Relaxed structures from a DFT study of these cases:
- tetrakis(dimethylamido)hafnium adsorbed on a full inhibitor layer of chlorotrimethylsilane (bound by SiMe3Cl → SiC3H9* + Cl*; 2.0 per nm²) on bare W(110)
- the reaction Hf(NMe2)4 → Hf(NMe2)3* + NMe2* (Hf(NMe2)4 = tetrakis(dimethylamido)hafnium) at a full inhibitor layer of chlorotrimethylsilane (bound by SiMe3Cl → SiC3H9* + Cl*; 2.0 per nm²) on bare W(110)
- the reaction Hf(NMe2)4 → C8H23HfN4* + H* (by C-H scission; Hf(NMe2)4 = tetrakis(dimethylamido)hafnium) at a full inhibitor layer of chlorotrimethylsilane (bound by SiMe3Cl → SiC3H9* + Cl*; 2.0 per nm²) on bare W(110)
- the reaction [Cl]* + Hf(NMe2)4 → NMe2* + [Cl]Hf(NMe2)3 (Hf(NMe2)4 = tetrakis(dimethylamido)hafnium) at a full inhibitor layer of chlorotrimethylsilane (bound by SiMe3Cl → SiC3H9* + Cl*; 2.0 per nm²) on bare W(110)
- tetrakis(dimethylamido)hafnium adsorbed on a full inhibitor layer of chlorotrimethylsilane (bound by SiMe3Cl → SiC3H9* + Cl*; 2.0 per nm²), less one molecule per cell, on bare W(110)
- the reaction Hf(NMe2)4 → C8H23HfN4* + H* (by C-H scission; Hf(NMe2)4 = tetrakis(dimethylamido)hafnium) at a full inhibitor layer of chlorotrimethylsilane (bound by SiMe3Cl → SiC3H9* + Cl*; 2.0 per nm²), less one molecule per cell, on bare W(110)

They can include metastable forms and reference structures, such as a clean host or a free molecule. Learned potentials proposed many of the starting structures, and made any amorphous part.

A slab (C14Cl2H42HfN4Si2W84), relaxed in r2SCAN+rVV10 with the first 42 atoms held:
149
Lattice="12.9382 0 0 -5.9863 11.47 0 0 0 27.5" pbc="T T F"
W 3.862 0.273 6
W 11.586 0.819 6
W 6.373 1.365 6
W 1.159 1.912 6
W 8.883 2.458 6
W 3.669 3.004 6
W -1.545 3.55 6
W 6.179 4.096 6
W 0.965 4.643 6
W 8.69 5.189 6
W 3.476 5.735 6
W -1.738 6.281 6
W 5.986 6.827 6
W 0.772 7.374 6
W 8.497 7.92 6
W 3.283 8.466 6
W -1.931 9.012 6
W 5.793 9.558 6
W 0.579 10.104 6
W -4.635 10.651 6
W 3.09 11.197 6
W 0 0 8.235
W 7.724 0.546 8.235
W 2.51 1.092 8.235
W 10.235 1.639 8.235
W 5.021 2.185 8.235
W -0.193 2.731 8.235
W 7.531 3.277 8.235
W 2.317 3.823 8.235
W 10.042 4.37 8.235
W 4.828 4.916 8.235
W -0.386 5.462 8.235
W 7.338 6.008 8.235
W 2.124 6.554 8.235
W -3.09 7.101 8.235
W 4.635 7.647 8.235
W -0.579 8.193 8.235
W 7.145 8.739 8.235
W 1.931 9.285 8.235
W -3.283 9.832 8.235
W 4.441 10.378 8.235
W -0.772 10.924 8.235
W 3.871 0.279 10.464
W 11.578 0.808 10.482
W 6.378 1.371 10.461
W 1.159 1.921 10.484
W 8.899 2.474 10.476
W 3.656 2.998 10.474
W -1.548 3.555 10.461
W 6.186 4.108 10.464
W 0.965 4.637 10.475
W 8.698 5.215 10.49
W 3.466 5.725 10.466
W -1.742 6.258 10.477
W 5.984 6.839 10.466
W 0.777 7.385 10.469
W 8.478 7.891 10.475
W 3.291 8.48 10.488
W -1.939 9.001 10.46
W 5.798 9.56 10.48
W 0.58 10.112 10.475
W -4.636 10.654 10.468
W 3.085 11.187 10.495
W 0.012 0.047 12.64
W 7.727 0.595 12.627
W 10.233 1.63 12.616
W 5.055 2.218 12.624
W -0.16 2.705 12.644
W 7.57 3.317 12.58
W 4.816 4.889 12.563
W -0.354 5.47 12.606
W 2.123 6.559 12.599
W 4.607 7.599 12.623
W -0.576 8.192 12.572
W 7.084 8.718 12.623
W -3.28 9.843 12.555
W -0.79 10.895 12.601
W 2.537 1.073 12.71
W 10.1 4.385 12.749
W 2.299 3.825 12.751
W 7.327 6.015 12.802
W -3.122 7.134 12.763
W 1.943 9.296 12.775
W 4.394 10.328 12.779
H 0.688 9.172 14.432
H 3.261 0.265 14.529
Cl 5.969 0.747 14.611
Cl 6.353 10.236 14.637
H 2.806 4.685 14.701
Si 1.467 2.344 14.824
H -0.771 7.466 14.949
H 10.86 2.092 14.957
H 7.466 3.389 14.965
N 6.982 5.471 14.987
N -2.881 7.69 14.966
H -3.69 9.663 14.955
N 10.305 4.134 15.069
H -0.518 4.4 15.077
C 2.682 0.904 15.247
H 9.13 2.41 15.229
Si 3.252 9.743 15.15
H 5.767 3.75 15.266
Hf 9.066 5.8 15.315
H -1.364 9.117 15.257
C 1.43 9.182 15.289
C 2.383 3.937 15.424
H 4.993 6.017 15.366
H 6.149 7.342 15.433
H 8.11 8.399 15.404
C 10.129 2.754 15.475
C 6.788 4.1 15.469
C -1.553 8.055 15.455
C -3.783 8.704 15.503
C -1.413 4.712 15.642
H -1.437 5.803 15.582
C 6.006 6.295 15.688
H 1.385 8.191 15.736
H 2.107 0.186 15.831
H 8.578 0.578 15.874
H 3.458 1.359 15.867
H 0.955 9.922 15.939
H 3.243 3.65 16.036
H 1.681 4.528 16.019
H 3.802 7.453 16.036
H -0.184 1.031 16.168
C 3.289 11.294 16.234
H 10.274 0.26 16.277
C 0.335 1.98 16.313
C 3.96 8.479 16.367
H 10.302 2.608 16.549
H -1.457 7.887 16.539
H -0.392 2.741 16.559
H 6.982 4.032 16.552
H 5.011 8.629 16.611
H -3.558 8.914 16.556
H -1.294 4.444 16.698
H 6.077 6.162 16.775
H 1.009 1.874 17.171
H 3.387 8.619 17.289
H 3.001 11.013 17.252
N 8.852 6.02 17.387
H 7.705 7.789 17.552
H 9.767 4.146 17.744
C 8.198 7.045 18.177
C 9.331 4.986 18.287
H 7.428 6.61 18.833
H 8.909 7.574 18.832
H 8.513 4.581 18.904
H 10.097 5.365 18.983

A slab (C14Cl2H42HfN4Si2W84), relaxed in r2SCAN+rVV10 with the first 42 atoms held:
149
Lattice="12.9382 0 0 -5.9863 11.47 0 0 0 27.5" pbc="T T F"
W 3.862 0.273 6
W 11.586 0.819 6
W 6.373 1.365 6
W 1.159 1.912 6
W 8.883 2.458 6
W 3.669 3.004 6
W -1.545 3.55 6
W 6.179 4.096 6
W 0.965 4.643 6
W 8.69 5.189 6
W 3.476 5.735 6
W -1.738 6.281 6
W 5.986 6.827 6
W 0.772 7.374 6
W 8.497 7.92 6
W 3.283 8.466 6
W -1.931 9.012 6
W 5.793 9.558 6
W 0.579 10.104 6
W -4.635 10.651 6
W 3.09 11.197 6
W 0 0 8.235
W 7.724 0.546 8.235
W 2.51 1.092 8.235
W 10.235 1.639 8.235
W 5.021 2.185 8.235
W -0.193 2.731 8.235
W 7.531 3.277 8.235
W 2.317 3.823 8.235
W 10.042 4.37 8.235
W 4.828 4.916 8.235
W -0.386 5.462 8.235
W 7.338 6.008 8.235
W 2.124 6.554 8.235
W -3.09 7.101 8.235
W 4.635 7.647 8.235
W -0.579 8.193 8.235
W 7.145 8.739 8.235
W 1.931 9.285 8.235
W -3.283 9.832 8.235
W 4.441 10.378 8.235
W -0.772 10.924 8.235
W 3.877 0.27 10.461
W 11.576 0.803 10.469
W 6.373 1.369 10.465
W 1.161 1.924 10.472
W 8.893 2.473 10.476
W 3.661 3.001 10.477
W -1.546 3.554 10.462
W 6.188 4.108 10.469
W 0.971 4.64 10.464
W 8.697 5.216 10.488
W 3.469 5.72 10.47
W -1.745 6.263 10.476
W 5.988 6.837 10.47
W 0.776 7.384 10.467
W 8.482 7.9 10.484
W 3.292 8.476 10.486
W -1.942 9.007 10.468
W 5.799 9.56 10.48
W 0.583 10.111 10.476
W -4.631 10.654 10.473
W 3.085 11.185 10.485
W 0.011 0.056 12.628
W 7.736 0.589 12.626
W 10.212 1.629 12.613
W 5.047 2.215 12.636
W -0.188 2.724 12.571
W 7.571 3.322 12.586
W 4.827 4.888 12.573
W -0.357 5.472 12.598
W 2.128 6.542 12.588
W 4.607 7.591 12.625
W -0.573 8.193 12.57
W 7.081 8.72 12.625
W -3.283 9.909 12.607
W -0.81 10.9 12.621
W 2.475 1.124 12.695
W 2.303 3.791 12.791
W 10.092 4.39 12.755
W 7.335 6.021 12.809
W -3.106 7.147 12.757
W 1.943 9.288 12.768
W 4.384 10.323 12.771
H 0.7 9.122 14.426
Cl 6.048 0.714 14.57
H 2.314 4.88 14.596
Cl 6.318 10.241 14.6
H 10.634 2.038 14.896
H -3.366 9.792 14.904
H 7.314 3.408 14.993
N 10.427 4.145 15.05
N 7.044 5.523 15.019
H -0.781 7.288 15.039
N -2.865 7.708 14.974
Si 2.34 2.148 15.114
H -0.455 3.658 15.147
H -0.784 5.39 15.072
Si 3.255 9.753 15.144
H 5.659 3.934 15.272
Hf 9.133 5.8 15.307
H 8.219 8.684 15.293
C 1.442 9.161 15.282
H 9.034 2.605 15.44
C 2.378 4.076 15.386
H 5.132 6.296 15.36
C -3.654 8.847 15.438
H -1.232 8.969 15.371
H -0.13 1.576 15.522
C 10.097 2.805 15.508
C 6.708 4.18 15.494
C -1.144 4.439 15.488
H 6.425 7.474 15.514
C -1.525 7.924 15.53
C 6.156 6.441 15.725
H 1.415 8.171 15.736
H 8.636 0.627 15.797
H 3.311 4.307 15.904
H 0.948 9.894 15.925
H 1.533 4.325 16.034
C 0.806 1.555 16.08
H 3.787 7.479 16.078
C 3.281 11.314 16.211
H 10.284 0.23 16.314
H 4.611 2.165 16.27
H 0.979 0.51 16.357
H 3.833 0.586 16.408
C 3.653 1.663 16.402
C 3.976 8.51 16.375
H 10.434 2.626 16.538
H -3.457 9.063 16.496
H 6.879 4.093 16.579
H -1.073 4.502 16.585
H -1.503 7.724 16.612
H 5.036 8.643 16.587
H 6.175 6.264 16.808
H 0.69 2.127 17.008
H 2.915 11.062 17.212
H 3.433 8.687 17.309
H 3.255 1.946 17.383
N 9.079 5.939 17.391
H 7.974 7.742 17.485
H 10.057 4.119 17.82
C 8.474 7.027 18.138
C 9.62 4.977 18.33
H -3.716 7.58 18.729
H 7.72 6.654 18.849
H 8.842 4.594 19.008
H -2.535 5.423 18.965

A slab (C6Cl2H18Si2W84), relaxed in r2SCAN+rVV10 with the first 42 atoms held:
112
Lattice="12.9382 0 0 -5.9863 11.47 0 0 0 25" pbc="T T F"
W 3.862 0.273 6
W 11.586 0.819 6
W 6.373 1.365 6
W 1.159 1.912 6
W 8.883 2.458 6
W 3.669 3.004 6
W -1.545 3.55 6
W 6.179 4.096 6
W 0.965 4.643 6
W 8.69 5.189 6
W 3.476 5.735 6
W -1.738 6.281 6
W 5.986 6.827 6
W 0.772 7.374 6
W 8.497 7.92 6
W 3.283 8.466 6
W -1.931 9.012 6
W 5.793 9.558 6
W 0.579 10.104 6
W -4.635 10.651 6
W 3.09 11.197 6
W 0 0 8.235
W 7.724 0.546 8.235
W 2.51 1.092 8.235
W 10.235 1.639 8.235
W 5.021 2.185 8.235
W -0.193 2.731 8.235
W 7.531 3.277 8.235
W 2.317 3.823 8.235
W 10.042 4.37 8.235
W 4.828 4.916 8.235
W -0.386 5.462 8.235
W 7.338 6.008 8.235
W 2.124 6.554 8.235
W -3.09 7.101 8.235
W 4.635 7.647 8.235
W -0.579 8.193 8.235
W 7.145 8.739 8.235
W 1.931 9.285 8.235
W -3.283 9.832 8.235
W 4.441 10.378 8.235
W -0.772 10.924 8.235
W 3.868 0.273 10.481
W 11.592 0.83 10.462
W 6.371 1.366 10.487
W 1.164 1.92 10.498
W 8.882 2.454 10.465
W 3.663 3.007 10.471
W -1.538 3.552 10.475
W 6.178 4.093 10.466
W 0.958 4.633 10.477
W 8.694 5.19 10.471
W 3.474 5.739 10.469
W -1.737 6.278 10.471
W 5.986 6.835 10.463
W 0.781 7.384 10.469
W 8.499 7.924 10.477
W 3.287 8.474 10.48
W -1.919 9.015 10.46
W 5.793 9.551 10.48
W 0.584 10.118 10.486
W -4.634 10.655 10.477
W 3.086 11.187 10.469
W 0.003 0.003 12.639
W 10.2 1.629 12.593
W 7.572 3.336 12.621
W 10.053 4.371 12.637
W 4.882 4.898 12.575
W -0.399 5.481 12.621
W 7.371 6.022 12.636
W 2.093 6.559 12.571
W -3.085 7.08 12.626
W -0.602 8.2 12.603
W 7.126 8.671 12.64
W 4.423 10.389 12.633
W 7.738 0.586 12.663
W 2.526 1.137 12.655
W 5.053 2.218 12.662
W -0.207 2.741 12.735
W 2.332 3.839 12.727
W 4.647 7.648 12.748
W 1.914 9.291 12.73
W -3.271 9.869 12.658
W -0.837 10.886 12.655
Cl 6 0.739 14.585
H 2.754 4.883 14.592
H 4.838 6.709 14.635
H 0.963 9.134 14.623
Cl -5.046 9.969 14.573
H -1.081 2.668 14.729
Si 1.598 2.487 14.837
Si 3.675 9.159 14.82
C 1.833 9.117 15.343
C -0.217 2.488 15.422
C 2.353 4.17 15.366
C 4.46 7.496 15.354
H 2.342 0.228 15.801
H -0.436 1.518 15.872
H 1.592 4.754 15.889
H 3.724 6.944 15.943
H 1.65 8.204 15.913
H 5.503 10.481 15.936
H 3.982 11.391 15.917
C 2.495 1.286 15.999
H 3.566 1.488 15.974
H 3.218 3.98 16.005
H 5.34 7.718 15.961
H 1.652 9.996 15.965
C 4.421 10.401 16.046
H -0.332 3.283 16.165
H 2.124 1.499 17.009
H 4.202 10.049 17.061

A slab (C6Cl2H18Si2W84), relaxed in r2SCAN+rVV10 with the first 42 atoms held:
112
Lattice="12.9382 0 0 -5.9863 11.47 0 0 0 25" pbc="T T F"
W 3.862 0.273 6
W 11.586 0.819 6
W 6.373 1.365 6
W 1.159 1.912 6
W 8.883 2.458 6
W 3.669 3.004 6
W -1.545 3.55 6
W 6.179 4.096 6
W 0.965 4.643 6
W 8.69 5.189 6
W 3.476 5.735 6
W -1.738 6.281 6
W 5.986 6.827 6
W 0.772 7.374 6
W 8.497 7.92 6
W 3.283 8.466 6
W -1.931 9.012 6
W 5.793 9.558 6
W 0.579 10.104 6
W -4.635 10.651 6
W 3.09 11.197 6
W 0 0 8.235
W 7.724 0.546 8.235
W 2.51 1.092 8.235
W 10.235 1.639 8.235
W 5.021 2.185 8.235
W -0.193 2.731 8.235
W 7.531 3.277 8.235
W 2.317 3.823 8.235
W 10.042 4.37 8.235
W 4.828 4.916 8.235
W -0.386 5.462 8.235
W 7.338 6.008 8.235
W 2.124 6.554 8.235
W -3.09 7.101 8.235
W 4.635 7.647 8.235
W -0.579 8.193 8.235
W 7.145 8.739 8.235
W 1.931 9.285 8.235
W -3.283 9.832 8.235
W 4.441 10.378 8.235
W -0.772 10.924 8.235
W 3.868 0.279 10.485
W 11.597 0.826 10.464
W 6.374 1.365 10.488
W 1.162 1.918 10.485
W 8.885 2.451 10.466
W 3.662 2.997 10.47
W -1.541 3.548 10.473
W 6.175 4.094 10.465
W 0.955 4.633 10.47
W 8.695 5.195 10.481
W 3.475 5.746 10.462
W -1.737 6.27 10.465
W 5.986 6.835 10.475
W 0.777 7.383 10.469
W 8.494 7.917 10.484
W 3.286 8.47 10.49
W -1.933 9.008 10.473
W 5.781 9.544 10.464
W 0.587 10.115 10.483
W -4.634 10.655 10.476
W 3.087 11.186 10.468
W 10.198 1.637 12.594
W 7.569 3.33 12.624
W 2.318 3.835 12.637
W 10.036 4.386 12.644
W 4.834 4.885 12.595
W -0.402 5.479 12.616
W 7.319 5.97 12.633
W 2.105 6.526 12.593
W -0.566 8.197 12.597
W 7.135 8.718 12.647
W -3.242 9.877 12.626
W 4.45 10.395 12.632
W -0.798 10.867 12.647
W 6.933 11.465 12.58
W 7.743 0.58 12.663
W 2.499 1.087 12.74
W 5.042 2.211 12.661
W -0.221 2.75 12.749
W -3.097 7.063 12.672
W 4.66 7.628 12.75
W 1.938 9.279 12.736
Cl 5.998 0.738 14.584
H -1.147 2.521 14.644
H 4.875 6.702 14.648
Cl -4.068 8.558 14.57
H 2.797 0.217 14.662
H 1.015 9.14 14.66
Si 1.561 2.622 14.83
Si 3.718 9.149 14.822
C 2.393 0.992 15.376
C -0.275 2.536 15.362
C 4.491 7.485 15.365
C 1.887 9.149 15.374
H -0.428 1.619 15.936
H 3.365 4.02 15.887
H 1.816 4.883 15.883
H 3.746 6.929 15.94
H 5.615 10.402 15.878
H 4.152 11.406 15.853
H 1.684 0.413 15.972
H 3.265 1.257 15.979
H -0.487 3.41 15.982
C 2.288 3.909 16.025
H 5.363 7.704 15.984
H 1.703 8.26 15.982
H 1.725 10.053 15.966
C 4.531 10.394 16.007
H 2.097 3.57 17.049
H 4.301 10.085 17.033

A slab (C6Cl2H18Si2W84), relaxed in r2SCAN+rVV10 with the first 42 atoms held:
112
Lattice="12.9382 0 0 -5.9863 11.47 0 0 0 25" pbc="T T F"
W 3.862 0.273 6
W 11.586 0.819 6
W 6.373 1.365 6
W 1.159 1.912 6
W 8.883 2.458 6
W 3.669 3.004 6
W -1.545 3.55 6
W 6.179 4.096 6
W 0.965 4.643 6
W 8.69 5.189 6
W 3.476 5.735 6
W -1.738 6.281 6
W 5.986 6.827 6
W 0.772 7.374 6
W 8.497 7.92 6
W 3.283 8.466 6
W -1.931 9.012 6
W 5.793 9.558 6
W 0.579 10.104 6
W -4.635 10.651 6
W 3.09 11.197 6
W 0 0 8.235
W 7.724 0.546 8.235
W 2.51 1.092 8.235
W 10.235 1.639 8.235
W 5.021 2.185 8.235
W -0.193 2.731 8.235
W 7.531 3.277 8.235
W 2.317 3.823 8.235
W 10.042 4.37 8.235
W 4.828 4.916 8.235
W -0.386 5.462 8.235
W 7.338 6.008 8.235
W 2.124 6.554 8.235
W -3.09 7.101 8.235
W 4.635 7.647 8.235
W -0.579 8.193 8.235
W 7.145 8.739 8.235
W 1.931 9.285 8.235
W -3.283 9.832 8.235
W 4.441 10.378 8.235
W -0.772 10.924 8.235
W 3.867 0.273 10.481
W 11.592 0.829 10.462
W 6.372 1.365 10.487
W 1.164 1.92 10.499
W 8.882 2.454 10.465
W 3.663 3.007 10.471
W -1.539 3.551 10.475
W 6.178 4.093 10.465
W 0.957 4.632 10.476
W 8.695 5.19 10.471
W 3.473 5.739 10.469
W -1.737 6.278 10.471
W 5.986 6.835 10.464
W 0.781 7.384 10.469
W 8.499 7.924 10.477
W 3.288 8.473 10.48
W -1.919 9.015 10.459
W 5.794 9.551 10.48
W 0.584 10.118 10.486
W -4.634 10.655 10.477
W 3.086 11.187 10.469
W 0.003 0.003 12.639
W 10.199 1.629 12.593
W 7.571 3.336 12.621
W 10.052 4.371 12.637
W 4.88 4.897 12.575
W -0.399 5.481 12.62
W 7.371 6.022 12.636
W 2.094 6.559 12.571
W -3.086 7.08 12.625
W -0.602 8.201 12.602
W 7.125 8.67 12.64
W 4.422 10.389 12.633
W 7.739 0.587 12.663
W 2.525 1.137 12.655
W 5.052 2.219 12.662
W -0.208 2.74 12.736
W 2.331 3.84 12.726
W 4.647 7.647 12.745
W 1.914 9.291 12.731
W -3.27 9.868 12.659
W -0.837 10.886 12.655
Cl 5.999 0.741 14.585
H 2.755 4.886 14.59
H 4.832 6.707 14.643
H 0.965 9.132 14.623
Cl -5.041 9.97 14.569
H -1.083 2.664 14.726
Si 1.598 2.491 14.837
Si 3.676 9.159 14.82
C 1.835 9.111 15.343
C -0.218 2.494 15.42
C 2.353 4.173 15.366
C 4.468 7.501 15.359
H 2.335 0.236 15.812
H -0.435 1.527 15.879
H 1.594 4.759 15.889
H 1.651 8.195 15.908
H 5.499 10.51 15.913
H 3.962 11.391 15.924
C 2.494 1.293 16.004
H 3.565 1.491 15.975
H 3.219 3.983 16.004
H 3.74 6.956 15.965
H 5.356 7.729 15.952
H 1.653 9.987 15.971
C 4.421 10.408 16.04
H -0.335 3.295 16.155
H 2.127 1.514 17.014
H 4.226 10.046 17.056

A slab (C14Cl2H42HfN4Si2W84), relaxed in r2SCAN+rVV10 with the first 42 atoms held:
149
Lattice="12.9382 0 0 -5.9863 11.47 0 0 0 27.5" pbc="T T F"
W 3.862 0.273 6
W 11.586 0.819 6
W 6.373 1.365 6
W 1.159 1.912 6
W 8.883 2.458 6
W 3.669 3.004 6
W -1.545 3.55 6
W 6.179 4.096 6
W 0.965 4.643 6
W 8.69 5.189 6
W 3.476 5.735 6
W -1.738 6.281 6
W 5.986 6.827 6
W 0.772 7.374 6
W 8.497 7.92 6
W 3.283 8.466 6
W -1.931 9.012 6
W 5.793 9.558 6
W 0.579 10.104 6
W -4.635 10.651 6
W 3.09 11.197 6
W 0 0 8.235
W 7.724 0.546 8.235
W 2.51 1.092 8.235
W 10.235 1.639 8.235
W 5.021 2.185 8.235
W -0.193 2.731 8.235
W 7.531 3.277 8.235
W 2.317 3.823 8.235
W 10.042 4.37 8.235
W 4.828 4.916 8.235
W -0.386 5.462 8.235
W 7.338 6.008 8.235
W 2.124 6.554 8.235
W -3.09 7.101 8.235
W 4.635 7.647 8.235
W -0.579 8.193 8.235
W 7.145 8.739 8.235
W 1.931 9.285 8.235
W -3.283 9.832 8.235
W 4.441 10.378 8.235
W -0.772 10.924 8.235
W 3.874 0.281 10.463
W 11.584 0.8 10.479
W 6.379 1.37 10.458
W 1.162 1.92 10.486
W 8.899 2.47 10.474
W 3.661 3.002 10.47
W -1.551 3.541 10.469
W 6.183 4.111 10.462
W 0.965 4.64 10.474
W 8.702 5.208 10.494
W 3.464 5.73 10.464
W -1.747 6.248 10.488
W 5.983 6.841 10.464
W 0.776 7.387 10.47
W 8.477 7.889 10.477
W 3.288 8.484 10.489
W -1.937 9 10.46
W 5.797 9.562 10.473
W 0.58 10.112 10.48
W -4.631 10.649 10.461
W 3.09 11.19 10.498
W 0.022 0.011 12.64
W 7.71 0.611 12.624
W 5.055 2.229 12.629
W -0.108 2.716 12.647
W 7.555 3.338 12.558
W 4.812 4.896 12.562
W -0.351 5.456 12.6
W 2.117 6.559 12.601
W 4.599 7.603 12.619
W -0.581 8.188 12.579
W 7.069 8.724 12.618
W -3.286 9.85 12.552
W -0.794 10.885 12.598
W 2.552 1.075 12.703
W 10.176 1.678 12.683
W 2.313 3.824 12.745
W -3.13 7.147 12.741
W 10.119 4.348 12.83
W 7.307 6.022 12.802
W 1.937 9.298 12.788
W 4.373 10.344 12.776
H 11.945 1.353 13.614
H 0.688 9.173 14.443
H 3.282 0.272 14.533
Cl 5.979 0.76 14.586
Cl 6.35 10.204 14.644
C 10.142 2.861 14.774
H 2.821 4.699 14.758
Si 1.532 2.365 14.857
N 10.348 4.272 14.999
N 6.93 5.55 14.998
H -0.788 7.439 14.962
N -2.892 7.686 15
H -3.725 9.652 14.986
H 7.447 3.483 15.11
H 10.96 2.286 15.2
H 9.201 2.53 15.205
H 5.722 3.811 15.199
H -0.486 4.384 15.188
H -1.362 9.104 15.245
Si 3.225 9.848 15.165
C 2.746 0.927 15.269
Hf 9.022 5.832 15.305
C 1.421 9.233 15.305
H 4.959 6.14 15.42
H 6.129 7.453 15.383
C 2.406 3.959 15.487
C 6.705 4.194 15.511
C -1.555 8.047 15.467
H 8.1 8.386 15.48
C -3.792 8.699 15.547
C -1.394 4.676 15.733
C 5.986 6.419 15.691
H 8.55 0.721 15.791
H 3.554 1.378 15.848
H -1.373 5.762 15.833
H 1.408 8.25 15.774
H 2.19 0.22 15.885
H 0.91 9.967 15.934
H -0.037 0.917 16.12
H 3.259 3.686 16.113
H 1.683 4.537 16.069
H 3.797 7.596 16.118
H 10.227 0.401 16.249
C 3.24 11.438 16.195
C 0.345 1.926 16.281
C 3.959 8.631 16.417
H -0.492 2.584 16.467
H 6.772 4.177 16.608
H -1.446 7.903 16.554
H 5.013 8.786 16.642
H -3.543 8.922 16.593
H -1.387 4.255 16.741
H 6.094 6.338 16.781
H 0.963 1.911 17.187
H 2.922 11.198 17.216
H 3.398 8.798 17.342
H 9.443 3.724 17.426
N 8.89 5.767 17.387
H 8.081 7.669 17.807
C 9.172 4.537 18.106
C 8.413 6.765 18.321
H 8.295 4.199 18.68
H 9.995 4.658 18.829
H 7.558 6.392 18.908
H 9.19 7.058 19.045
